Relaxed surfaces of Ca3Al2Ge3O12 (Ia-3d)

Miller indices refer to the conventional cell with roughly a = 12.2 Å. A slab's termination, or an adsorbate's site, needn't be the most stable one. Unless it was free, the lattice is the bulk crystal's, which may come from another functional.

A (110) slab (16 Al, 24 Ca, 24 Ge and 96 O atoms), relaxed in r2SCAN:
160
Lattice="10.4931 0 0 -3.4977 9.893 0 0 0 32.1552" pbc="T T F"
O 1.063 0.783 7.351
O 8.34 1.028 7.588
O -0.262 7.503 7.561
Al 9.93 0.383 7.863
O 2.538 3.13 7.899
Ca 7.607 3.018 7.988
O 3.74 0.572 8.27
Ge 2.211 1.513 8.397
O -0.702 3.487 8.404
O 6.297 8.641 8.389
O 2.117 5.899 8.645
Ca 5.85 6.632 8.622
Ge 0.256 8.725 8.582
Ca -0.339 5.639 8.757
Al 2.882 4.38 8.984
O 7.664 5.208 8.996
O 4.631 4.726 9.116
O 2.025 8.741 9.088
O 10.107 0.912 9.62
Ca 4.387 9.807 9.652
Ge 2.494 7.184 9.799
Ge -0.787 2.573 9.873
O 2.151 1.452 10.19
O 7.957 2.342 10.176
O 4.179 7.458 10.152
O -0.461 8.546 10.226
Ca -2.731 9.096 10.547
Ge 7.76 5.557 10.715
Ca 4.289 0.732 10.778
O 5.463 2.732 10.833
O 2.836 3.979 10.801
Ge 4.638 4.227 10.826
O 6.69 6.945 10.813
O -1.052 5.974 11.03
O 0.215 3.303 11.079
O 1.482 6.73 11.111
O 6.52 0.521 11.63
O 5.655 9.198 11.7
Al 1.684 2.428 11.755
Al 7.026 2.398 11.788
Al -0.071 7.447 11.807
O 7.413 4.319 11.923
Al 5.192 7.385 11.854
O 4.782 5.482 12.022
O 0.797 0.894 12.443
O 0.873 8.987 12.512
O 3.317 1.878 12.613
O -1.672 8.052 12.627
Ge 9.611 0.559 12.846
O 8.593 2.004 12.768
Ca -0.868 4.381 12.845
Ca 2.543 5.498 12.826
O 3.588 7.774 12.793
Ge 2.584 9.231 12.863
O 1.317 3.499 13.346
O 0.382 6.377 13.37
O 6.051 2.589 13.464
O 6.141 7.217 13.502
Ge 4.358 2.445 13.938
Ge 7.838 7.4 13.941
Ca -0.93 9.887 13.91
Ca 6.116 4.908 13.992
O 3.955 4.087 14.418
O 8.253 5.754 14.416
O 9.352 0.064 14.524
O 2.866 9.77 14.522
Ca 7.864 1.82 14.999
Ge 0.868 3.069 14.998
Ge 0.844 6.777 15.016
Ca 4.338 8.007 15.013
O -0.824 3.564 15.073
O 2.532 6.265 15.075
O 4.078 1.256 15.204
O -2.374 8.576 15.225
O 1.111 1.365 15.386
O 0.594 8.48 15.395
O 7.137 3.849 15.946
O 5.07 5.977 15.942
Al 3.481 4.918 16.075
Al 8.727 4.918 16.08
Al 1.726 9.863 16.074
Al 6.973 9.863 16.081
O 1.891 3.849 16.209
O -0.176 5.977 16.213
O 6.358 1.365 16.769
O 5.84 8.48 16.76
O 2.872 8.576 16.93
O 9.324 1.256 16.951
O 4.423 3.564 17.082
O 7.778 6.265 17.08
Ge 6.091 6.777 17.139
Ca -0.908 8.007 17.142
Ca 2.617 1.82 17.156
Ge 6.114 3.069 17.157
O 4.105 0.064 17.631
O -2.381 9.77 17.633
O -1.292 4.087 17.737
O 3.007 5.754 17.74
Ge 9.604 2.445 18.217
Ca 0.87 4.908 18.163
Ge 2.591 7.4 18.214
Ca 4.317 9.887 18.245
O 0.805 2.589 18.691
O 0.895 7.217 18.653
O 6.564 3.499 18.809
O 5.629 6.377 18.785
Ge 4.365 0.559 19.309
Ca 4.378 4.381 19.31
Ca 7.789 5.498 19.329
Ge -2.663 9.231 19.292
O 3.346 2.004 19.387
O -1.659 7.774 19.362
O 8.563 1.878 19.542
O 3.575 8.052 19.528
O 6.119 8.987 19.643
O 6.043 0.894 19.712
O -0.464 5.482 20.133
O 2.166 4.319 20.232
Al -0.054 7.385 20.302
Al 5.176 7.447 20.348
Al 1.779 2.398 20.367
Al 6.931 2.428 20.4
O 1.274 0.521 20.525
O 0.409 9.198 20.455
O 6.728 6.73 21.044
O 5.462 3.303 21.076
O 4.195 5.974 21.125
O 0.217 2.732 21.322
Ge -0.608 4.227 21.33
O 1.443 6.945 21.343
Ca 9.536 0.732 21.377
O 8.082 3.979 21.354
Ge 2.513 5.557 21.44
Ca 2.516 9.096 21.608
O 4.785 8.546 21.93
O 7.397 1.452 21.965
O 2.71 2.342 21.979
O -1.067 7.458 22.003
Ge 4.46 2.573 22.282
Ge 7.741 7.184 22.357
O 4.86 0.912 22.535
Ca -0.859 9.807 22.504
O -0.615 4.726 23.039
O 7.271 8.741 23.068
Al 8.129 4.38 23.171
O 2.417 5.208 23.159
Ca 4.908 5.639 23.398
O 7.363 5.899 23.51
Ca 0.604 6.632 23.533
Ge 5.502 8.725 23.573
Ge 7.458 1.513 23.758
O 4.545 3.487 23.751
O 1.051 8.641 23.766
O 8.986 0.572 23.885
Ca 2.361 3.018 24.167
Al 4.684 0.383 24.292
O 7.784 3.13 24.256
O 3.094 1.028 24.567
O 4.984 7.503 24.594
O 6.31 0.783 24.804

A (110) slab (16 Al, 24 Ca, 24 Ge and 96 O atoms), relaxed in r2SCAN with the first 90 atoms held:
160
Lattice="10.4931 0 0 -3.4977 9.893 0 0 0 32.8484" pbc="T T F"
O 6.529 3.512 11.794
O 5.713 6.381 11.794
Ge 4.372 0.618 12.271
Ca 4.372 4.328 12.271
Ca 7.87 5.565 12.271
Ge -2.623 9.275 12.271
O 3.347 2.052 12.361
O -1.599 7.841 12.361
O 8.594 1.834 12.487
O 3.648 8.059 12.487
O 6.065 0.94 12.649
O 6.177 8.953 12.649
O 2.216 4.334 13.217
O -0.467 5.559 13.217
Al 1.749 2.473 13.342
Al 6.995 2.473 13.342
Al 0 7.42 13.342
Al 5.247 7.42 13.342
O 1.282 0.613 13.468
O 0.467 9.28 13.468
O 7.926 4.006 14.035
O 4.316 5.887 14.035
O 5.397 3.112 14.198
O 6.845 6.781 14.198
O 0.15 2.895 14.323
O 1.599 6.998 14.323
Ca 9.619 0.618 14.413
Ge -0.874 4.328 14.413
Ge 2.623 5.565 14.413
Ca 2.623 9.275 14.413
O 7.462 1.434 14.891
O 4.78 8.459 14.891
O 2.679 2.307 15.016
O -0.93 7.586 15.016
Ca 2.623 0 15.484
Ge 4.372 2.473 15.484
Ca 6.121 4.947 15.484
Ge -2.623 7.42 15.484
O 4.78 0.822 15.952
O -3.031 9.071 15.952
O -0.614 4.853 16.078
O 2.363 5.04 16.078
O 9.563 1.367 16.645
Ge 7.87 1.855 16.555
Ca 0.874 3.092 16.555
Ca 0.874 6.801 16.555
Ge 4.372 8.038 16.555
O 2.679 8.526 16.645
O 4.633 3.652 16.771
O 7.609 6.241 16.771
O 7.609 3.559 16.933
O 4.633 6.334 16.933
O 1.599 1.06 17.501
O 0.15 8.833 17.501
Al 0 0 17.626
Al 5.247 0 17.626
Al -1.749 4.947 17.626
Al 3.498 4.947 17.626
O 6.845 1.06 17.752
O 5.397 8.833 17.752
O 2.363 3.559 18.319
O -0.614 6.334 18.319
O -0.614 3.652 18.482
O 2.363 6.241 18.482
O 4.316 1.367 18.607
O -2.568 8.526 18.607
Ge 2.623 1.855 18.697
Ca 6.121 3.092 18.697
Ca 6.121 6.801 18.697
Ge -0.874 8.038 18.697
O 4.633 4.853 19.175
O 7.609 5.04 19.175
O 10.026 0.822 19.3
O 2.216 9.071 19.3
Ca 7.87 0 19.768
Ge -0.874 2.473 19.768
Ca 0.874 4.947 19.768
Ge 2.623 7.42 19.768
O 7.926 2.307 20.236
O 4.316 7.586 20.236
O 2.216 1.434 20.361
O -0.467 8.459 20.361
Ca 4.372 0.618 20.839
Ge 4.372 4.328 20.839
Ge 7.87 5.565 20.839
Ca -2.623 9.275 20.839
O 5.397 2.895 20.929
O 6.845 6.998 20.929
O 0.15 3.112 21.055
O 1.599 6.781 21.055
O 9.358 0.021 7.648
O 2.884 9.872 7.648
Ca 7.877 1.654 7.883
Ca 4.365 8.239 7.883
Ge 0.808 3.209 7.959
Ge 0.941 6.684 7.959
O -0.913 3.577 8.078
O 2.662 6.316 8.078
O 1.067 1.515 8.464
O 0.682 8.378 8.464
O 7.22 3.81 8.942
O 5.022 6.083 8.942
Al 10.315 0.208 9.094
O 1.977 3.948 9.138
O -0.229 5.945 9.138
Al 1.927 9.685 9.094
Al 8.752 4.777 9.215
Al 3.49 5.116 9.215
O 6.298 1.382 9.791
O 5.944 8.511 9.791
O 4.427 3.602 9.901
O 7.815 6.291 9.901
O 9.264 1.381 9.976
O 2.978 8.512 9.976
Ca 2.563 1.879 10.14
Ge 6.129 3.09 10.101
Ge 6.113 6.803 10.101
Ca -0.814 8.014 10.14
O 4.119 0.111 10.555
O -2.37 9.782 10.555
O -1.26 4.149 10.848
O 3.009 5.744 10.848
Ca 7.87 0 11.223
Ge -0.87 2.489 11.264
Ca 0.874 4.947 11.28
Ge 2.619 7.404 11.264
O 0.839 2.637 11.659
O 0.91 7.256 11.659
O 2.682 4.047 21.147
O -0.933 5.846 21.147
O 6.569 0.554 21.798
O 5.673 9.339 21.798
Al 1.794 2.581 21.927
Al -0.045 7.312 21.927
Al 6.954 2.551 21.973
O 7.474 4.34 22.032
O 4.768 5.553 22.032
Al 5.288 7.342 21.973
Ge 9.612 0.847 22.704
O 0.819 0.949 22.678
O 3.314 1.844 22.715
O -1.565 8.049 22.715
O 0.929 8.944 22.678
Ge 2.63 9.046 22.704
O 8.565 2.115 23.03
O 3.677 7.779 23.03
O 1.26 3.611 23.326
Ca -0.834 4.446 23.271
Ca 2.583 5.447 23.271
O 0.489 6.282 23.326
O 6.036 2.663 23.523
O 6.206 7.23 23.523
Ca 6.121 4.947 23.98
Ge 4.353 2.479 24.063
Ge -2.605 7.414 24.063
Ca 2.623 0 24.169
O 4.018 4.14 24.485
O 8.224 5.753 24.485
O 4.188 1.196 25.195
O -2.439 8.697 25.195

A (100) slab (16 Al, 24 Ca, 24 Ge and 96 O atoms), relaxed in r2SCAN with the first 68 atoms held:
160
Lattice="12.1164 0 0 0 12.1164 0 0 0 27.1364" pbc="T T F"
O 10.328 0.401 11.475
O 1.789 5.657 11.475
O 7.847 6.46 11.475
O 4.27 11.715 11.475
O 0.579 1.789 11.652
O 11.537 4.27 11.652
O 5.479 7.847 11.652
O 6.637 10.328 11.652
Al 0 0 12.054
Al 6.058 0 12.054
Ca 3.029 1.515 12.054
Ge 9.087 1.515 12.054
Ge 3.029 4.544 12.054
Ca 9.087 4.544 12.054
Al 0 6.058 12.054
Al 6.058 6.058 12.054
Ca 3.029 7.573 12.054
Ge 9.087 7.573 12.054
Ge 3.029 10.602 12.054
Ca 9.087 10.602 12.054
O 5.479 1.789 12.455
O 6.637 4.27 12.455
O 0.579 7.847 12.455
O 11.537 10.328 12.455
O 7.847 0.401 12.633
O 4.27 5.657 12.633
O 10.328 6.46 12.633
O 1.789 11.715 12.633
O 9.666 2.628 13.294
O 2.45 3.43 13.294
O 8.508 8.686 13.294
O 3.608 9.489 13.294
Ca 0 3.029 13.568
Ge 6.058 3.029 13.568
Ge 0 9.087 13.568
Ca 6.058 9.087 13.568
O 11.715 0.579 13.842
O 0.401 5.479 13.842
O 6.46 6.637 13.842
O 5.657 11.537 13.842
O 3.43 1.24 14.504
O 8.686 4.818 14.504
O 2.628 7.299 14.504
O 9.489 10.876 14.504
O 7.299 2.45 14.681
O 4.818 3.608 14.681
O 10.876 8.508 14.681
O 1.24 9.666 14.681
Ca 1.515 0 15.083
Ge 4.544 0 15.083
Ca 7.573 0 15.083
Ge 10.602 0 15.083
Al 3.029 3.029 15.083
Al 9.087 3.029 15.083
Ge 1.515 6.058 15.083
Ca 4.544 6.058 15.083
Ge 7.573 6.058 15.083
Ca 10.602 6.058 15.083
Al 3.029 9.087 15.083
Al 9.087 9.087 15.083
O 1.24 2.45 15.484
O 10.876 3.608 15.484
O 4.818 8.508 15.484
O 7.299 9.666 15.484
O 9.489 1.24 15.662
O 2.628 4.818 15.662
O 8.686 7.299 15.662
O 3.43 10.876 15.662
Ge 0 9.087 7.36
Ca 0 3.029 7.541
O 5.576 6.526 7.713
O 6.541 11.649 7.713
O 0.454 0.775 7.821
O 11.662 5.283 7.821
O 9.498 7.301 8.48
O 1.277 8.546 8.544
O 10.84 9.629 8.544
O 2.618 10.874 8.48
O 8.788 1.274 8.556
O 4.567 2.289 8.63
O 7.55 3.769 8.63
O 3.328 4.784 8.556
Ca 7.467 6.129 8.883
Ca 4.649 12.046 8.883
Ge 1.524 0.038 8.993
Ge 7.601 0.005 8.962
Ca 10.641 0.009 9.021
Ca 1.475 6.05 9.021
Ge 10.592 6.02 8.993
Ge 4.516 6.054 8.962
Al 9.007 2.966 9.237
Al 3.11 3.093 9.237
Al 9.13 8.998 9.207
Al 2.987 9.176 9.207
O 10.859 2.537 9.369
O 1.257 3.521 9.369
O 3.368 7.341 9.488
O 7.38 8.505 9.471
O 4.737 9.67 9.471
O 8.748 10.833 9.488
O 2.625 1.271 9.633
O 9.492 4.787 9.633
O 6.511 0.57 10.269
Ca 6.058 3.029 10.3
O 5.605 5.489 10.269
O 11.714 6.626 10.251
O 0.403 11.549 10.251
Ge 0 3.029 10.534
Ca 0 9.087 10.499
Ge 6.058 9.087 10.468
O 8.466 2.646 10.905
O 3.651 3.413 10.905
O 9.755 8.697 10.882
O 2.361 9.478 10.882
O 5.671 0.624 16.245
O 6.445 5.434 16.245
O 0.383 6.586 16.289
O 11.733 11.588 16.289
Ca 6.058 3.029 16.52
Ge 6.058 9.087 16.573
Ge 0 3.029 16.69
O 2.478 8.683 16.919
Ca 0 9.087 16.888
O 9.638 9.491 16.919
O 3.72 2.598 17.047
O 8.397 3.46 17.047
O 4.278 6.422 17.582
O 7.838 11.753 17.582
O 11.482 1.754 17.727
O 0.635 4.304 17.727
O 6.505 7.847 17.726
O 5.611 10.328 17.726
Al 6.058 6.069 17.864
Al 6.059 12.106 17.864
Al 0.179 6.07 18.034
Al 11.937 12.104 18.034
Ca 9.118 1.52 18.077
Ca 2.998 4.539 18.077
Ge 3.077 7.606 18.187
Ge 9.04 10.568 18.187
Ca 9.21 7.548 18.288
Ca 2.906 10.626 18.288
O 6.592 1.662 18.423
O 5.525 4.396 18.423
O 11.38 7.502 18.378
O 0.737 10.672 18.378
O 1.941 0.91 18.486
Ge 3.528 1.556 18.511
Ge 8.588 4.502 18.511
O 10.175 5.148 18.486
O 1.856 6.436 18.701
O 10.261 11.739 18.701
O 4.509 0.117 18.753
O 7.607 5.941 18.753
Ge 6.058 3.029 19.384
O 3.837 8.639 19.36
O 8.28 9.535 19.36
Ca 6.058 9.087 19.57
O 4.341 2.611 19.838
O 7.775 3.448 19.838
